Relaxed point defects in NbS3ClSe2W2 (Pm)

Each is one defect in a periodic cell, named by the atoms that it adds and removes. Nearby atoms may have rearranged, and its site needn't be the most stable one. Unless it was free, the lattice is the bulk crystal's, which may come from another functional.

One interstitial Se atom (Cl12Nb12S36Se25W24, charge -2), loosely relaxed in r2SCAN+rVV10:
109
Lattice="-11.233 0 0.0034 -5.6165 9.7358 0.0017 1.8777 0 -19.2079" pbc="T T T"
Nb -6.52 1.624 -18.977
Nb -0.907 1.608 -18.982
Nb -3.716 3.24 -18.97
Nb -12.126 4.856 -18.97
Nb -12.128 8.107 -18.974
Nb -14.946 9.724 -18.965
Nb -9.34 3.226 -18.925
Nb -6.515 4.86 -18.868
Nb -9.324 6.483 -18.898
Nb -3.683 6.484 -18.877
Nb -6.517 8.106 -18.87
Nb -9.334 9.73 -18.94
S 0.049 0.027 -17.368
S -8.382 1.599 -17.385
S -2.774 1.624 -17.394
S -11.224 3.228 -17.383
S -5.566 3.202 -17.364
S -2.749 4.827 -17.368
S -11.224 6.483 -17.376
S -13.978 8.136 -17.365
S -11.216 9.734 -17.391
S -8.413 4.843 -17.314
S -5.562 6.485 -17.283
S -8.412 8.123 -17.318
Se -9.351 0.008 -14.464
Se -3.736 0.011 -14.466
Se -6.544 1.63 -14.466
Se -0.928 1.631 -14.468
Se -9.353 3.251 -14.465
Se -3.734 3.253 -14.466
Se -12.159 4.877 -14.463
Se -6.544 4.875 -14.465
Se -9.352 6.499 -14.463
Se -3.73 6.499 -14.465
Se -12.159 8.121 -14.463
Se -6.544 8.123 -14.465
W -5.61 0.011 -12.775
W 0.008 0.011 -12.777
W -8.414 1.631 -12.773
W -2.798 1.634 -12.774
W -11.226 3.254 -12.773
W -5.608 3.254 -12.775
W -8.415 4.877 -12.773
W -2.797 4.877 -12.773
W -11.224 6.501 -12.771
W -5.606 6.501 -12.777
W -14.03 8.124 -12.77
W -8.415 8.124 -12.773
S -9.356 0.01 -11.257
S -3.74 0.013 -11.261
S -6.54 1.634 -11.251
S -0.923 1.632 -11.252
S -9.357 3.253 -11.259
S -3.74 3.255 -11.258
S -6.538 4.879 -11.255
S -9.354 6.501 -11.258
S -3.738 6.501 -11.259
S -6.538 8.123 -11.254
S -12.156 4.877 -11.249
S -12.157 8.125 -11.248
Se -8.445 4.844 -8.489
Se -8.444 8.147 -8.483
Se -8.457 1.596 -8.424
Se -2.839 1.65 -8.42
Se -2.863 4.866 -8.412
Se -14.1 8.117 -8.41
S -11.31 6.494 -8.29
S -5.661 0.016 -8.244
S -0.02 0.014 -8.228
S -11.278 3.238 -8.242
S -5.633 3.236 -8.231
S -5.637 6.493 -8.241
W -3.776 0.018 -6.762
W -9.389 3.23 -6.768
W -6.586 4.862 -6.753
W -9.41 6.496 -6.833
W -6.593 1.629 -6.714
W -0.973 1.625 -6.713
W -3.778 3.25 -6.699
W -12.216 4.877 -6.74
W -3.78 6.49 -6.707
W -12.219 8.111 -6.743
W -6.586 8.122 -6.748
W -15.011 9.734 -6.696
S -8.468 4.866 -5.338
S -8.469 8.121 -5.325
S -8.461 1.638 -5.199
S -2.844 1.615 -5.199
S -2.828 4.877 -5.192
S -14.064 8.108 -5.189
Se -11.252 6.497 -5.068
Se -11.254 3.263 -5.019
Se -5.664 3.256 -5.001
Se -5.685 6.491 -5.011
Se -11.262 9.729 -5.019
Se -5.664 9.73 -5
Se -9.044 6.409 -3.287
Cl -10.282 1.62 -1.484
Cl -4.665 1.607 -1.491
Cl -1.836 3.231 -1.493
Cl -7.485 3.287 -1.472
Cl -4.658 4.876 -1.47
Cl -13.041 6.479 -1.479
Cl -4.659 8.087 -1.472
Cl -13.07 9.731 -1.491
Cl -7.481 9.682 -1.476
Cl -10.249 8.093 -1.358
Cl -10.264 4.845 -1.332
Cl -7.414 6.484 -1.254

One interstitial Se atom (Cl12Nb12S36Se25W24, charge +1, atomic moments summing to 0.8 μB), relaxed in r2SCAN+rVV10:
109
Lattice="-11.233 0 0.0034 -5.6165 9.7358 0.0017 1.8777 0 -19.2079" pbc="T T T"
Nb -6.636 1.613 -19.186
Nb -1.02 1.612 -19.188
Nb -9.449 3.234 -19.183
Nb -3.833 3.232 -19.184
Nb -6.637 4.858 -19.187
Nb -1.022 4.857 -19.19
Nb -9.451 6.478 -19.186
Nb -3.834 6.479 -19.186
Nb -12.254 8.103 -19.187
Nb -6.637 8.103 -19.188
Nb -9.449 9.724 -19.184
Nb -3.832 9.726 -19.186
S -8.511 1.614 -17.605
S -2.896 1.612 -17.607
S -11.324 3.237 -17.607
S -5.707 3.237 -17.607
S -8.513 4.86 -17.606
S -2.898 4.858 -17.608
S -11.326 6.481 -17.609
S -5.707 6.483 -17.607
S -14.13 8.105 -17.606
S -8.514 8.103 -17.609
S -11.322 9.726 -17.607
S -5.705 9.728 -17.609
Se -1.154 1.784 -14.651
Se -9.588 3.359 -14.666
Se -12.394 5 -14.651
Se -6.755 4.99 -14.651
Se -3.925 6.637 -14.674
Se -9.603 6.652 -14.701
Se -12.39 8.282 -14.654
Se -6.766 8.292 -14.688
Se -9.551 0.155 -14.648
Se -3.966 0.17 -14.645
Se -6.752 1.764 -14.631
Se -3.944 3.379 -14.637
W -0.195 0.179 -12.979
W -8.704 5.024 -13.018
W -11.471 6.647 -12.984
W -5.801 6.681 -13.025
W -8.652 8.259 -12.99
W -5.829 0.143 -12.935
W -8.626 1.78 -12.938
W -3.007 1.769 -12.932
W -11.442 3.394 -12.948
W -5.788 3.356 -12.935
W -3.027 5.016 -12.947
W -14.251 8.26 -12.95
S -6.818 5.054 -11.585
S -9.627 6.644 -11.495
S -6.772 8.297 -11.504
S -3.945 0.129 -11.423
S -9.569 0.152 -11.426
S -6.755 1.759 -11.407
S -1.126 1.774 -11.423
S -9.571 3.413 -11.43
S -3.932 3.389 -11.402
S -12.38 5.027 -11.432
S -3.975 6.645 -11.439
S -12.384 8.25 -11.425
Se -7.159 6.319 -9.806
Se -8.143 1.482 -8.01
Se -2.519 1.502 -8.029
Se -2.511 4.747 -8.006
Se -13.747 7.97 -8.002
Se -8.109 7.986 -7.969
Se -8.129 4.677 -7.949
S -10.929 3.103 -7.813
S -5.323 3.133 -7.811
S -10.921 6.354 -7.824
S -10.937 9.615 -7.832
S -5.318 9.586 -7.809
S -5.24 6.351 -7.698
W -6.26 1.492 -6.312
W -0.648 1.485 -6.312
W -9.081 3.071 -6.259
W -3.445 3.114 -6.308
W -11.866 4.731 -6.307
W -6.244 4.73 -6.251
W -9.063 6.344 -6.29
W -11.861 7.985 -6.314
W -6.234 7.981 -6.257
W -14.676 9.597 -6.295
W -9.072 9.624 -6.306
W -3.398 6.357 -6.242
S -8.116 1.47 -4.774
S -2.514 1.493 -4.797
S -8.138 4.723 -4.764
S -2.484 4.711 -4.773
S -13.709 8.003 -4.769
S -8.137 7.99 -4.787
Se -10.963 3.107 -4.593
Se -5.312 3.097 -4.595
Se -10.941 6.364 -4.61
Se -5.301 6.362 -4.553
Se -10.938 9.613 -4.613
Se -5.318 9.623 -4.593
Cl -10.381 1.605 -1.666
Cl -4.767 1.601 -1.667
Cl -7.579 3.229 -1.69
Cl -1.963 3.227 -1.69
Cl -10.384 4.847 -1.669
Cl -4.768 4.844 -1.666
Cl -13.198 6.473 -1.691
Cl -7.58 6.474 -1.691
Cl -10.385 8.093 -1.67
Cl -4.768 8.095 -1.668
Cl -13.196 9.72 -1.687
Cl -7.579 9.72 -1.692

One interstitial S atom (Cl12Nb12S37Se24W24, charge +2), loosely relaxed in r2SCAN+rVV10:
109
Lattice="-11.233 0 0.0034 -5.6165 9.7358 0.0017 1.8777 0 -19.2079" pbc="T T T"
Nb -6.549 1.619 -19.168
Nb -0.931 1.619 -19.169
Nb -9.358 3.241 -19.169
Nb -3.741 3.243 -19.169
Nb -6.549 4.865 -19.168
Nb -0.933 4.866 -19.168
Nb -9.357 6.489 -19.167
Nb -3.742 6.488 -19.17
Nb -12.166 8.111 -19.166
Nb -6.548 8.11 -19.168
Nb -9.357 9.732 -19.168
Nb -3.741 9.733 -19.171
S -5.611 -0.001 -17.587
S -8.423 1.617 -17.585
S -2.805 1.62 -17.588
S -11.227 3.244 -17.585
S -5.612 3.241 -17.587
S -8.422 4.865 -17.587
S -2.807 4.871 -17.584
S -11.228 6.488 -17.585
S -5.612 6.488 -17.583
S -14.039 8.111 -17.581
S -8.416 8.111 -17.583
S -5.611 9.732 -17.584
Se -0.987 1.739 -14.597
Se -6.596 4.772 -14.599
Se -12.029 8.118 -14.593
Se -3.719 0.029 -14.522
Se -9.303 0.08 -14.509
Se -6.529 1.605 -14.522
Se -9.369 3.249 -14.521
Se -3.758 3.251 -14.525
Se -12.14 4.896 -14.521
Se -3.68 6.415 -14.511
Se -9.33 6.472 -14.522
Se -6.634 8.121 -14.512
W -0.151 0.292 -12.799
W -8.382 1.677 -12.803
W -2.8 1.672 -12.815
W -5.634 3.232 -12.816
W -11.248 3.279 -12.815
W -8.409 4.838 -12.813
W -2.765 4.825 -12.807
W -5.763 6.217 -12.797
W -11.179 6.512 -12.813
W -13.695 8.118 -12.791
W -8.465 8.12 -12.805
S -4.663 8.124 -12.833
W -11.182 9.729 -12.813
S -3.722 0.036 -11.287
S -9.294 0.105 -11.254
S -6.519 1.609 -11.283
S -3.762 3.249 -11.284
S -9.373 3.257 -11.285
S -12.131 4.897 -11.281
S -3.672 6.396 -11.256
S -9.333 6.47 -11.283
S -6.649 8.123 -11.253
S -0.998 1.771 -11.195
S -6.609 4.741 -11.19
S -11.989 8.119 -11.187
Se -8.431 1.618 -8.192
Se -2.818 1.617 -8.191
Se -8.434 4.862 -8.189
Se -2.814 4.861 -8.194
Se -14.048 8.108 -8.193
Se -8.432 8.107 -8.192
S -11.235 3.241 -7.997
S -5.619 3.239 -7.998
S -11.235 6.484 -7.997
S -5.62 6.484 -8.003
S -11.235 9.731 -7.997
S -5.619 9.73 -8.002
W -6.557 1.616 -6.485
W -0.941 1.616 -6.489
W -9.366 3.238 -6.485
W -3.749 3.239 -6.487
W -12.174 4.861 -6.484
W -6.558 4.861 -6.487
W -9.365 6.484 -6.485
W -3.749 6.484 -6.49
W -12.174 8.107 -6.486
W -6.558 8.106 -6.488
W -14.981 9.73 -6.486
W -9.365 9.729 -6.485
S -8.427 1.616 -4.974
S -2.81 1.617 -4.975
S -8.427 4.862 -4.973
S -2.81 4.863 -4.976
S -14.044 8.108 -4.974
S -8.426 8.108 -4.974
Se -11.239 3.24 -4.782
Se -5.622 3.24 -4.783
Se -11.239 6.485 -4.782
Se -5.622 6.485 -4.786
Se -11.239 9.73 -4.781
Se -5.622 9.73 -4.786
Cl -10.298 1.619 -1.669
Cl -4.681 1.619 -1.669
Cl -7.495 3.241 -1.673
Cl -1.879 3.242 -1.674
Cl -10.298 4.864 -1.668
Cl -4.681 4.864 -1.669
Cl -13.112 6.487 -1.671
Cl -7.496 6.486 -1.673
Cl -10.297 8.109 -1.668
Cl -4.681 8.109 -1.67
Cl -13.111 9.732 -1.671
Cl -7.495 9.732 -1.673

One interstitial S atom (Cl12Nb12S37Se24W24, charge -2), loosely relaxed in r2SCAN+rVV10:
109
Lattice="-11.233 0 0.0034 -5.6165 9.7358 0.0017 1.8777 0 -19.2079" pbc="T T T"
Nb -6.532 1.622 -19.001
Nb -0.916 1.61 -19.005
Nb -9.346 3.229 -18.956
Nb -3.724 3.24 -18.997
Nb -12.137 4.857 -18.995
Nb -12.14 8.106 -18.998
Nb -14.955 9.723 -18.993
Nb -9.343 9.73 -18.968
Nb -6.526 4.863 -18.918
Nb -9.333 6.483 -18.934
Nb -3.705 6.484 -18.93
Nb -6.527 8.103 -18.919
S 0.036 0.019 -17.4
S -8.393 1.6 -17.409
S -2.783 1.624 -17.417
S -11.23 3.23 -17.408
S -5.579 3.21 -17.396
S -8.415 4.846 -17.352
S -2.767 4.836 -17.401
S -11.232 6.483 -17.402
S -13.997 8.127 -17.397
S -8.415 8.12 -17.356
S -11.224 9.732 -17.414
S -5.576 6.484 -17.334
Se -9.351 0.006 -14.46
Se -3.736 0.009 -14.461
Se -6.544 1.629 -14.462
Se -0.928 1.629 -14.463
Se -9.352 3.25 -14.46
Se -3.734 3.251 -14.461
Se -12.159 4.875 -14.459
Se -6.543 4.873 -14.461
Se -9.352 6.497 -14.459
Se -3.731 6.497 -14.461
Se -12.16 8.119 -14.459
Se -6.543 8.121 -14.461
W -5.609 0.009 -12.77
W 0.009 0.009 -12.772
W -8.414 1.63 -12.768
W -2.797 1.632 -12.769
W -11.225 3.253 -12.769
W -5.607 3.253 -12.77
W -8.414 4.876 -12.769
W -2.797 4.876 -12.769
W -11.224 6.499 -12.767
W -5.607 6.499 -12.773
W -14.03 8.122 -12.766
W -8.414 8.122 -12.769
S -9.355 0.009 -11.251
S -3.739 0.01 -11.254
S -9.355 3.253 -11.253
S -3.739 3.254 -11.253
S -9.354 6.499 -11.252
S -3.738 6.499 -11.253
S -6.539 1.632 -11.246
S -0.922 1.631 -11.247
S -12.156 4.876 -11.244
S -6.537 4.877 -11.249
S -12.156 8.123 -11.244
S -6.537 8.121 -11.248
Se -8.435 4.849 -8.454
Se -8.447 1.605 -8.4
Se -2.828 1.645 -8.397
Se -2.847 4.867 -8.393
Se -14.083 8.118 -8.39
Se -8.434 8.142 -8.449
S -11.287 6.495 -8.259
S -5.645 0.013 -8.217
S -0.01 0.012 -8.207
S -11.26 3.243 -8.214
S -5.624 3.24 -8.209
S -5.629 6.493 -8.215
W -9.391 6.495 -6.786
W -9.383 0 -6.678
W -3.762 0.014 -6.729
W -6.58 1.631 -6.692
W -0.959 1.625 -6.692
W -9.374 3.238 -6.732
W -3.765 3.251 -6.679
W -12.201 4.882 -6.715
W -6.577 4.862 -6.721
W -3.766 6.491 -6.687
W -12.203 8.108 -6.718
W -6.576 8.123 -6.718
S -8.456 4.878 -5.277
S -8.456 8.112 -5.272
S -8.446 1.637 -5.176
S -2.829 1.618 -5.176
S -2.816 4.878 -5.17
S -14.052 8.109 -5.168
Se -11.245 3.264 -4.995
Se -5.65 3.255 -4.978
Se -11.229 6.497 -5.027
Se -5.665 6.492 -4.989
Se -11.251 9.73 -4.995
Se -5.649 9.734 -4.976
S -9.151 6.429 -3.271
Cl -10.29 1.622 -1.507
Cl -4.672 1.605 -1.512
Cl -1.846 3.233 -1.516
Cl -7.491 3.275 -1.501
Cl -4.668 4.874 -1.498
Cl -13.058 6.48 -1.504
Cl -4.67 8.088 -1.501
Cl -13.082 9.729 -1.513
Cl -7.488 9.692 -1.504
Cl -10.271 4.856 -1.385
Cl -10.262 8.089 -1.402
Cl -7.455 6.482 -1.349

One interstitial S atom (Cl12Nb12S37Se24W24, charge +1, atomic moments summing to 0.7 μB), loosely relaxed in r2SCAN+rVV10:
109
Lattice="-11.233 0 0.0034 -5.6165 9.7358 0.0017 1.8777 0 -19.2079" pbc="T T T"
S -5.61 0 -17.629
S -8.421 1.62 -17.626
S -2.805 1.621 -17.631
S -11.228 3.245 -17.628
S -5.611 3.243 -17.63
S -8.422 4.866 -17.629
S -2.804 4.867 -17.627
S -11.227 6.488 -17.628
S -5.611 6.491 -17.624
S -14.039 8.112 -17.622
S -8.42 8.112 -17.625
S -5.611 9.733 -17.624
Se -0.957 1.688 -14.573
Se -6.566 4.824 -14.572
Se -12.089 8.118 -14.57
Se -3.72 0.019 -14.526
Se -6.532 1.616 -14.528
Se -9.359 3.252 -14.527
Se -3.745 3.253 -14.528
Se -12.148 4.89 -14.526
Se -9.335 6.485 -14.524
Se -9.33 0.035 -14.405
Se -3.712 6.467 -14.402
Se -6.572 8.12 -14.401
W -8.367 1.704 -12.8
W -2.798 1.663 -12.817
W -5.625 3.236 -12.818
W -11.24 3.276 -12.82
W -8.41 4.848 -12.815
W -2.75 4.799 -12.796
W -11.189 6.51 -12.816
W -8.494 8.12 -12.793
W -11.19 9.734 -12.818
W -0.14 0.277 -12.731
W -5.756 6.229 -12.724
W -13.715 8.12 -12.725
S -4.665 8.121 -12.326
S -3.742 0.048 -11.289
S -6.5 1.621 -11.287
S -3.761 3.225 -11.286
S -9.373 3.28 -11.288
S -12.111 4.887 -11.284
S -9.356 6.459 -11.285
S -9.224 0.228 -11.171
S -1.01 1.799 -11.183
S -6.626 4.712 -11.173
S -3.604 6.271 -11.168
S -11.961 8.123 -11.176
S -6.792 8.121 -11.16
Se -8.427 1.623 -8.184
Se -2.819 1.613 -8.185
Se -8.436 4.862 -8.183
Se -2.81 4.852 -8.186
Se -14.046 8.106 -8.192
Se -8.442 8.106 -8.184
S -11.234 3.239 -7.991
S -5.618 3.236 -7.992
S -11.236 6.481 -7.99
S -5.62 6.482 -8.002
S -11.236 9.731 -7.99
S -5.62 9.73 -8.001
W -6.557 1.616 -6.477
W -0.942 1.614 -6.484
W -9.365 3.238 -6.476
W -3.748 3.236 -6.479
W -12.173 4.859 -6.475
W -6.558 4.86 -6.483
W -9.367 6.483 -6.476
W -3.748 6.481 -6.489
W -12.175 8.105 -6.481
W -6.559 8.105 -6.488
W -14.981 9.729 -6.485
W -9.367 9.728 -6.476
S -8.428 1.613 -4.968
S -2.809 1.615 -4.968
S -8.425 4.861 -4.967
S -2.811 4.863 -4.971
S -14.046 8.106 -4.973
S -8.424 8.106 -4.968
Se -11.24 3.236 -4.776
Se -5.623 3.24 -4.778
Se -11.241 6.485 -4.776
Se -5.621 6.485 -4.786
Se -11.241 9.727 -4.776
Se -5.622 9.726 -4.786
Cl -10.297 1.618 -1.714
Cl -4.68 1.62 -1.715
Cl -7.496 3.242 -1.719
Cl -1.879 3.242 -1.721
Cl -10.296 4.865 -1.713
Cl -4.681 4.866 -1.715
Cl -13.112 6.488 -1.717
Cl -7.495 6.488 -1.718
Cl -10.295 8.11 -1.713
Cl -4.681 8.11 -1.714
Cl -13.112 9.732 -1.717
Cl -7.495 9.732 -1.718
Nb -8.427 1.621 -0.004
Nb -2.808 1.62 -0.004
Nb -11.234 3.243 -0.005
Nb -5.618 3.245 -0.006
Nb -8.425 4.868 -0.002
Nb -2.81 4.866 -0.005
Nb -11.234 6.49 -0.004
Nb -5.619 6.489 -0.003
Nb -14.044 8.112 0
Nb -8.425 8.111 -0.001
Nb -11.234 9.733 -0.005
Nb -5.619 9.733 -0.003

One interstitial Cl atom (Cl13Nb12S36Se24W24, charge +1), relaxed in r2SCAN+rVV10:
109
Lattice="-11.233 0 0.0034 -5.6165 9.7358 0.0017 1.8777 0 -19.2079" pbc="T T T"
Nb -9.34 0.005 -18.992
Nb -3.751 0.011 -18.994
Nb -6.547 1.622 -19.021
Nb -0.934 1.638 -18.994
Nb -9.355 3.246 -19.018
Nb -3.74 3.245 -19.021
Nb -12.163 4.868 -19.019
Nb -6.55 4.852 -18.99
Nb -9.367 6.48 -18.991
Nb -3.723 6.485 -18.992
Nb -12.164 8.113 -19.018
Nb -6.547 8.114 -18.975
S -5.624 0.001 -17.43
S 0.012 0.011 -17.411
S -8.412 1.633 -17.429
S -2.809 1.632 -17.423
S -5.606 3.232 -17.429
S -11.222 3.257 -17.428
S -8.425 4.858 -17.42
S -2.795 4.856 -17.431
S -11.24 6.489 -17.428
S -5.605 6.481 -17.409
S -14.024 8.113 -17.419
S -8.432 8.114 -17.409
Se -9.351 0.007 -14.429
Se -3.736 0.007 -14.431
Se -6.544 1.629 -14.432
Se -0.928 1.629 -14.434
Se -9.352 3.251 -14.43
Se -3.735 3.253 -14.431
Se -12.161 4.875 -14.43
Se -6.545 4.875 -14.432
Se -9.352 6.496 -14.429
Se -3.734 6.497 -14.432
Se -12.16 8.12 -14.429
Se -6.544 8.12 -14.432
W -5.609 0.009 -12.74
W 0.009 0.009 -12.742
W -8.414 1.631 -12.738
W -2.798 1.632 -12.74
W -11.225 3.254 -12.74
W -5.609 3.254 -12.742
W -8.414 4.876 -12.738
W -2.797 4.877 -12.74
W -11.225 6.499 -12.738
W -5.608 6.499 -12.741
W -14.03 8.121 -12.737
W -8.414 8.122 -12.739
S -9.353 0.009 -11.222
S -3.737 0.009 -11.223
S -6.539 1.633 -11.217
S -0.922 1.632 -11.22
S -9.356 3.253 -11.223
S -3.74 3.256 -11.225
S -12.156 4.875 -11.215
S -6.538 4.877 -11.219
S -9.353 6.5 -11.221
S -3.737 6.5 -11.223
S -12.156 8.122 -11.216
S -6.539 8.122 -11.218
Se -8.428 1.615 -8.359
Se -2.802 1.665 -8.4
Se -8.414 4.814 -8.4
Se -2.814 4.862 -8.36
Se -8.428 8.109 -8.384
Se -14.049 8.108 -8.348
S -5.665 0.012 -8.211
S 0.038 0.03 -8.212
S -11.233 3.242 -8.155
S -5.616 3.239 -8.156
S -11.285 6.47 -8.213
S -5.58 6.451 -8.209
W -3.804 0.091 -6.732
W -0.943 1.607 -6.664
W -6.558 4.87 -6.659
W -9.423 6.385 -6.735
W -12.162 8.107 -6.663
W -6.441 8.108 -6.729
W -9.361 0.009 -6.648
W -6.568 1.613 -6.646
W -9.35 3.23 -6.649
W -3.736 3.248 -6.648
W -12.186 4.868 -6.647
W -3.745 6.47 -6.649
S -8.43 8.104 -5.542
S -2.814 1.617 -5.153
S -8.432 4.864 -5.153
S -8.424 1.619 -5.123
S -2.807 4.863 -5.124
S -14.03 8.109 -5.144
Se -5.615 -0.001 -4.957
Se -11.233 6.48 -4.957
Se -5.619 6.492 -4.955
Se -5.618 9.726 -4.956
Se -11.241 3.233 -4.947
Se -5.624 3.249 -4.944
Cl -8.427 8.098 -3.576
Cl -10.297 1.619 -1.529
Cl -4.677 1.614 -1.523
Cl -7.494 3.244 -1.531
Cl -1.877 3.242 -1.533
Cl -10.292 4.873 -1.52
Cl -4.681 4.868 -1.531
Cl -13.106 6.487 -1.53
Cl -4.689 8.11 -1.522
Cl -13.106 9.735 -1.531
Cl -1.852 0.036 -1.443
Cl -7.468 6.451 -1.438
Cl -10.34 8.111 -1.438

One interstitial Cl atom (Cl13Nb12S36Se24W24, charge -1), relaxed in r2SCAN+rVV10:
109
Lattice="-11.233 0 0.0034 -5.6165 9.7358 0.0017 1.8777 0 -19.2079" pbc="T T T"
Nb -6.527 1.624 -18.985
Nb -0.911 1.612 -18.986
Nb -3.717 3.243 -18.981
Nb -12.131 4.86 -18.977
Nb -12.132 8.11 -18.978
Nb -14.949 9.727 -18.976
Nb -3.731 0.019 -18.946
Nb -9.347 3.216 -18.939
Nb -6.518 4.861 -18.919
Nb -9.334 6.486 -18.93
Nb -3.668 6.486 -18.908
Nb -6.518 8.111 -18.918
S -5.608 0.003 -17.392
S 0.039 0.014 -17.387
S -8.388 1.6 -17.39
S -2.774 1.634 -17.393
S -11.225 3.232 -17.388
S -5.578 3.22 -17.385
S -8.407 4.848 -17.351
S -2.756 4.832 -17.378
S -11.218 6.485 -17.386
S -13.987 8.137 -17.374
S -8.408 8.124 -17.352
S -5.567 6.486 -17.334
Se -9.35 0.006 -14.454
Se -3.735 0.008 -14.456
Se -6.543 1.629 -14.456
Se -0.927 1.629 -14.458
Se -9.352 3.25 -14.454
Se -3.734 3.252 -14.456
Se -12.158 4.874 -14.453
Se -6.543 4.873 -14.456
Se -9.352 6.497 -14.453
Se -3.731 6.497 -14.456
Se -12.158 8.119 -14.453
Se -6.543 8.121 -14.456
W -5.609 0.009 -12.767
W 0.009 0.008 -12.769
W -8.414 1.63 -12.765
W -2.797 1.631 -12.766
W -11.225 3.252 -12.765
W -5.607 3.253 -12.767
W -8.414 4.875 -12.765
W -2.797 4.876 -12.766
W -11.225 6.499 -12.764
W -5.607 6.499 -12.769
W -14.029 8.121 -12.763
W -8.414 8.122 -12.765
S -3.739 0.01 -11.252
S -9.355 3.252 -11.25
S -3.738 3.254 -11.251
S -9.354 6.499 -11.251
S -3.738 6.499 -11.252
S -9.355 0.008 -11.25
S -6.539 1.632 -11.244
S -0.922 1.63 -11.246
S -12.156 4.875 -11.242
S -6.537 4.877 -11.246
S -12.156 8.122 -11.241
S -6.537 8.121 -11.246
Se -8.446 4.851 -8.458
Se -8.445 8.13 -8.456
Se -8.448 1.601 -8.424
Se -2.831 1.641 -8.423
Se -2.857 4.866 -8.419
Se -14.092 8.112 -8.416
S -11.282 6.491 -8.269
S -5.652 0.011 -8.247
S -0.016 0.012 -8.234
S -11.269 3.235 -8.245
S -5.632 3.233 -8.234
S -5.633 6.49 -8.242
W -3.775 0.018 -6.754
W -9.39 3.224 -6.755
W -9.396 6.49 -6.779
W -6.582 1.622 -6.714
W -0.963 1.624 -6.715
W -3.773 3.246 -6.707
W -12.211 4.865 -6.742
W -6.571 4.858 -6.745
W -3.778 6.488 -6.71
W -12.212 8.116 -6.743
W -6.571 8.12 -6.743
W -15.006 9.733 -6.704
S -8.45 4.842 -5.306
S -8.451 8.137 -5.302
S -8.452 1.629 -5.203
S -2.836 1.616 -5.204
S -2.827 4.87 -5.2
S -14.062 8.109 -5.197
Se -11.282 6.492 -5.081
Se -5.653 3.249 -5.005
Se -11.254 3.258 -5.019
Se -5.668 6.489 -5.014
Se -11.257 9.725 -5.019
Se -5.653 9.731 -5.004
Cl -9.173 6.472 -3.2
Cl -7.464 0.001 -1.492
Cl -10.284 1.616 -1.488
Cl -4.667 1.617 -1.491
Cl -1.846 3.23 -1.493
Cl -7.481 3.27 -1.485
Cl -4.651 4.872 -1.477
Cl -13.057 6.483 -1.484
Cl -4.651 8.095 -1.478
Cl -7.48 9.699 -1.484
Cl -10.3 4.81 -1.346
Cl -7.366 6.486 -1.295
Cl -10.296 8.155 -1.349

One interstitial Cl atom (Cl13Nb12S36Se24W24, charge -3), loosely relaxed in r2SCAN+rVV10:
109
Lattice="-11.233 0 0.0034 -5.6165 9.7358 0.0017 1.8777 0 -19.2079" pbc="T T T"
Nb -0.949 1.592 -19.18
Nb -6.576 4.829 -19.11
Nb -12.165 8.095 -19.125
Nb -9.31 9.723 -19.053
Nb -6.567 1.56 -19.031
Nb -9.412 3.154 -19.031
Nb -3.785 3.268 -19.037
Nb -0.961 4.88 -19.041
Nb -9.332 6.45 -19.037
Nb -3.834 6.637 -18.856
Nb -6.494 7.913 -18.947
Nb -14.899 9.616 -18.869
S -2.78 1.62 -17.509
S -11.286 3.188 -17.498
S -5.638 3.215 -17.472
S -8.436 4.801 -17.481
S -11.23 6.482 -17.484
S -11.198 9.684 -17.491
S -5.663 9.715 -17.5
S -8.393 1.63 -17.384
S -2.81 4.837 -17.434
S -5.662 6.348 -17.351
S -8.448 8.088 -17.437
S -13.915 8.072 -17.333
Se -9.346 0.001 -14.459
Se -3.728 0.003 -14.461
Se -6.535 1.621 -14.461
Se -0.921 1.622 -14.463
Se -9.348 3.247 -14.459
Se -3.729 3.245 -14.461
Se -12.153 4.869 -14.459
Se -6.541 4.863 -14.456
Se -9.346 6.489 -14.46
Se -3.729 6.492 -14.458
Se -12.149 8.114 -14.453
Se -6.536 8.114 -14.463
W -5.599 0.002 -12.76
W 0.015 0.002 -12.764
W -8.407 1.626 -12.763
W -2.79 1.627 -12.761
W -11.219 3.248 -12.761
W -5.601 3.247 -12.761
W -8.408 4.87 -12.758
W -2.791 4.87 -12.764
W -11.216 6.493 -12.758
W -5.604 6.493 -12.764
W -14.022 8.118 -12.758
W -8.407 8.116 -12.764
S -9.346 0.005 -11.242
S -3.727 0.003 -11.243
S -6.533 1.625 -11.238
S -0.916 1.625 -11.24
S -9.348 3.248 -11.241
S -3.729 3.251 -11.243
S -12.15 4.871 -11.236
S -6.532 4.871 -11.236
S -9.345 6.496 -11.241
S -3.731 6.495 -11.245
S -12.148 8.116 -11.233
S -6.533 8.116 -11.239
Se -8.418 1.636 -8.271
Se -2.804 1.645 -8.296
Se -8.423 4.883 -8.279
Se -2.798 4.9 -8.281
Se -14.03 8.132 -8.279
Se -8.414 8.129 -8.269
S -5.604 0.025 -8.085
S 0.009 0.013 -8.082
S -11.227 3.266 -8.082
S -5.621 3.268 -8.09
S -11.216 6.504 -8.079
S -5.61 6.516 -8.076
W -9.352 0.013 -6.57
W -3.733 0.025 -6.578
W -6.543 1.642 -6.564
W -0.933 1.64 -6.58
W -9.357 3.256 -6.574
W -3.745 3.278 -6.598
W -12.16 4.887 -6.562
W -6.551 4.89 -6.57
W -9.349 6.503 -6.567
W -3.736 6.517 -6.571
W -12.149 8.132 -6.577
W -6.544 8.134 -6.555
S -8.416 1.637 -5.051
S -2.812 1.674 -5.111
S -8.421 4.87 -5.073
S -2.804 4.889 -5.06
S -14.007 8.134 -5.079
S -8.42 8.136 -5.054
Se -5.598 0.02 -4.857
Se 0.008 0.028 -4.857
Se -11.232 3.256 -4.855
Se -5.608 3.273 -4.861
Se -11.22 6.51 -4.851
Se -5.609 6.509 -4.852
Cl -2.307 0.602 -2.458
Cl -15.252 8.11 -2.285
Cl -7.919 5.981 -2.191
Cl -1.929 3.336 -1.554
Cl -7.38 0.011 -1.541
Cl -10.362 1.471 -1.493
Cl -4.793 1.711 -1.546
Cl -7.544 3.128 -1.544
Cl -10.41 4.721 -1.519
Cl -4.799 5.029 -1.466
Cl -13.012 6.429 -1.534
Cl -10.209 8.073 -1.521
Cl -6.605 8.267 -1.347
